Relaxed structures from a DFT study of these cases:
- the reaction NiBr* + Cl* + HBr(g) → NiBr2* + HCl(g) at a top Ni atom (originally bonded to 5 Cl) on NiCl2(10-14)
- the reaction NiBr2* → Ni vacancy + NiBr2(g) at a top Ni atom (originally bonded to 5 Cl) on NiCl2(10-14)
- the reaction Ni* + 2 Cl* → Ni vacancy + NiCl2(g) at a top Ni atom (originally bonded to 5 Cl) on NiCl2(10-14)
- the reaction Ni* + 2 Cl* + 2 HBr(g) → Ni vacancy + NiBr2(g) + 2 HCl(g) at a top Ni atom (originally bonded to 5 Cl) on NiCl2(10-14)
- the etch reaction NiCl2(s) + 2 HBr(g) → NiBr2(g) + 2 HCl(g) of bulk NiCl2 (R-3m)
- a top Ni atom (originally bonded to 5 Cl) carrying 1 Br (the surface has 1 Cl fewer) on NiCl2(10-14)
- a top Ni atom (originally bonded to 5 Cl) carrying 2 Br (the surface has 2 Cl fewer) on NiCl2(10-14)

They can include metastable forms and reference structures, such as a clean host or a free molecule. Learned potentials proposed many of the starting structures, and made any amorphous part.

A slab (Br2Cl46Ni24, net moment 48 μB), relaxed in r2SCAN+rVV10 with the first 18 atoms held:
72
Lattice="12.4831 0 0 -4.6805 11.5724 0 0 0 27.5" pbc="T T F"
Cl 9.55 1.821 6
Cl 6.689 3.749 6
Cl 3.828 5.678 6
Cl 0.968 7.607 6
Cl -1.893 9.536 6
Cl 7.73 11.464 6
Cl 4.924 1.132 6.312
Cl 2.064 3.06 6.312
Cl -0.797 4.989 6.312
Cl 8.825 6.918 6.312
Cl 5.965 8.847 6.312
Cl 3.104 10.775 6.312
Ni 7.295 1.563 6.384
Ni 4.435 3.492 6.384
Ni 1.574 5.42 6.384
Ni -1.287 7.349 6.384
Ni 8.336 9.278 6.384
Ni 5.475 11.207 6.384
Ni 4.865 1.044 8.717
Cl 7.224 1.457 8.702
Ni 2.005 2.973 8.72
Cl 4.363 3.384 8.7
Ni -0.86 4.9 8.723
Cl 1.5 5.312 8.701
Ni 8.764 6.826 8.723
Cl -1.362 7.24 8.701
Cl 3.557 8.361 8.75
Ni 5.906 8.76 8.719
Cl 8.264 9.169 8.702
Cl 0.696 10.288 8.748
Ni 3.046 10.689 8.716
Cl 5.405 11.102 8.702
Cl 2.514 0.645 8.757
Cl -0.346 2.573 8.766
Cl 9.274 4.496 8.767
Cl 6.415 6.429 8.756
Ni 2.477 0.576 11.149
Cl 4.823 0.973 11.106
Cl 1.975 2.911 11.109
Cl -0.905 4.845 11.114
Ni 6.367 6.367 11.146
Cl 8.716 6.76 11.114
Ni 3.511 8.298 11.139
Cl 5.861 8.697 11.107
Ni 0.65 10.217 11.136
Cl 2.999 10.623 11.104
Cl 0.122 0.185 11.193
Cl 9.754 2.097 11.209
Ni -0.374 2.525 11.162
Cl 6.862 4.023 11.18
Ni 9.224 4.432 11.164
Cl 4.009 5.96 11.164
Cl 1.154 7.879 11.155
Cl -1.707 9.804 11.153
Ni 0.075 0.031 13.511
Ni 9.667 1.975 13.53
Ni 6.759 3.942 13.5
Ni 3.932 5.875 13.484
Ni 1.078 7.776 13.474
Cl 3.449 8.226 13.547
Ni -1.773 9.676 13.471
Cl 0.59 10.119 13.546
Cl 2.448 0.458 13.558
Cl 9.129 4.343 13.568
Cl 6.301 6.301 13.554
Br -0.366 2.515 13.724
Cl 4.505 3.692 13.875
Cl 1.685 5.605 13.876
Cl -1.173 7.493 13.851
Cl 8.461 9.411 13.86
Cl 5.62 11.352 13.857
Br 7.314 1.623 13.991

A slab (Br2Cl46Ni24, net moment 48 μB), relaxed in r2SCAN+rVV10 with the first 18 atoms held:
72
Lattice="12.4831 0 0 -4.6805 11.5724 0 0 0 27.5" pbc="T T F"
Cl 9.55 1.821 6
Cl 6.689 3.749 6
Cl 3.828 5.678 6
Cl 0.968 7.607 6
Cl -1.893 9.536 6
Cl 7.73 11.464 6
Cl 4.924 1.132 6.312
Cl 2.064 3.06 6.312
Cl -0.797 4.989 6.312
Cl 8.825 6.918 6.312
Cl 5.965 8.847 6.312
Cl 3.104 10.775 6.312
Ni 7.295 1.563 6.384
Ni 4.435 3.492 6.384
Ni 1.574 5.42 6.384
Ni -1.287 7.349 6.384
Ni 8.336 9.278 6.384
Ni 5.475 11.207 6.384
Ni 4.867 1.047 8.713
Cl 7.228 1.461 8.701
Ni 2.002 2.972 8.72
Cl 4.36 3.386 8.701
Ni -0.861 4.897 8.723
Cl 1.499 5.311 8.702
Ni 8.766 6.828 8.719
Cl -1.358 7.238 8.701
Cl 3.558 8.363 8.747
Ni 5.908 8.762 8.716
Cl 8.265 9.172 8.702
Cl 0.698 10.29 8.747
Ni 3.047 10.693 8.713
Cl 5.407 11.101 8.702
Cl 2.512 0.644 8.753
Cl -0.348 2.568 8.766
Cl 9.274 4.494 8.764
Cl 6.414 6.433 8.755
Ni 2.479 0.579 11.144
Cl 4.825 0.981 11.1
Cl 1.962 2.906 11.111
Cl -0.904 4.828 11.114
Ni 6.37 6.372 11.144
Cl 8.721 6.766 11.107
Ni 3.51 8.298 11.135
Cl 5.86 8.7 11.105
Ni 0.654 10.223 11.136
Cl 3.003 10.625 11.101
Cl 0.125 0.162 11.184
Cl 9.73 2.087 11.202
Ni -0.391 2.5 11.161
Cl 6.864 4.031 11.183
Ni 9.226 4.432 11.159
Cl 4.01 5.963 11.16
Cl 1.155 7.881 11.151
Cl -1.698 9.811 11.16
Ni 0.104 0.051 13.507
Ni 9.676 2.008 13.526
Ni 6.77 3.972 13.504
Ni 3.928 5.874 13.479
Ni 1.079 7.774 13.47
Cl 3.443 8.217 13.546
Ni -1.745 9.7 13.477
Cl 0.609 10.131 13.545
Cl 2.453 0.499 13.554
Cl -0.432 2.414 13.564
Cl 9.163 4.362 13.561
Cl 6.305 6.319 13.551
Cl 4.515 3.703 13.877
Cl 1.677 5.594 13.854
Cl -1.164 7.507 13.859
Cl 8.503 9.433 13.877
Br 7.316 1.671 14.012
Br 5.569 11.264 14.009

A slab (Br2Cl46Ni24, net moment 48 μB), relaxed in r2SCAN+rVV10 with the first 18 atoms held:
72
Lattice="12.4831 0 0 -4.6805 11.5724 0 0 0 27.5" pbc="T T F"
Cl 9.55 1.821 6
Cl 6.689 3.749 6
Cl 3.828 5.678 6
Cl 0.968 7.607 6
Cl -1.893 9.536 6
Cl 7.73 11.464 6
Cl 4.924 1.132 6.312
Cl 2.064 3.06 6.312
Cl -0.797 4.989 6.312
Cl 8.825 6.918 6.312
Cl 5.965 8.847 6.312
Cl 3.104 10.775 6.312
Ni 7.295 1.563 6.384
Ni 4.435 3.492 6.384
Ni 1.574 5.42 6.384
Ni -1.287 7.349 6.384
Ni 8.336 9.278 6.384
Ni 5.475 11.207 6.384
Ni 4.866 1.044 8.718
Cl 7.226 1.459 8.702
Ni 2.004 2.971 8.721
Cl 4.361 3.383 8.701
Ni -0.859 4.9 8.721
Cl 1.501 5.311 8.702
Cl 6.415 6.434 8.749
Ni 8.767 6.831 8.717
Cl -1.36 7.241 8.701
Cl 3.558 8.362 8.746
Ni 5.908 8.762 8.716
Cl 8.264 9.175 8.701
Cl 0.697 10.289 8.75
Ni 3.047 10.691 8.714
Cl 5.407 11.102 8.703
Cl 2.511 0.643 8.76
Cl -0.347 2.571 8.772
Cl 9.277 4.496 8.761
Cl 4.826 0.976 11.106
Cl 1.97 2.906 11.112
Cl -0.903 4.844 11.111
Ni 6.367 6.367 11.137
Cl 8.718 6.769 11.106
Ni 3.511 8.293 11.135
Cl 5.86 8.694 11.104
Ni 0.655 10.218 11.138
Cl 3.003 10.621 11.101
Cl 0.12 0.177 11.21
Ni 2.477 0.575 11.156
Cl 9.743 2.103 11.208
Ni -0.383 2.519 11.169
Cl 6.866 4.029 11.159
Ni 9.226 4.441 11.155
Cl 4.008 5.954 11.152
Cl 1.156 7.876 11.153
Cl -1.701 9.806 11.162
Ni 0.088 0.02 13.533
Ni 9.607 2.018 13.529
Ni 6.773 3.938 13.478
Ni 3.933 5.851 13.473
Cl 6.295 6.291 13.546
Ni 1.088 7.77 13.473
Cl 3.45 8.202 13.543
Ni -1.748 9.682 13.479
Cl 0.614 10.124 13.547
Cl 2.456 0.466 13.567
Cl 9.133 4.382 13.561
Br -0.397 2.499 13.724
Cl 7.353 1.753 13.874
Cl 4.523 3.668 13.857
Cl 1.687 5.586 13.863
Cl -1.155 7.494 13.861
Cl 8.493 9.403 13.871
Br 5.516 11.267 13.973
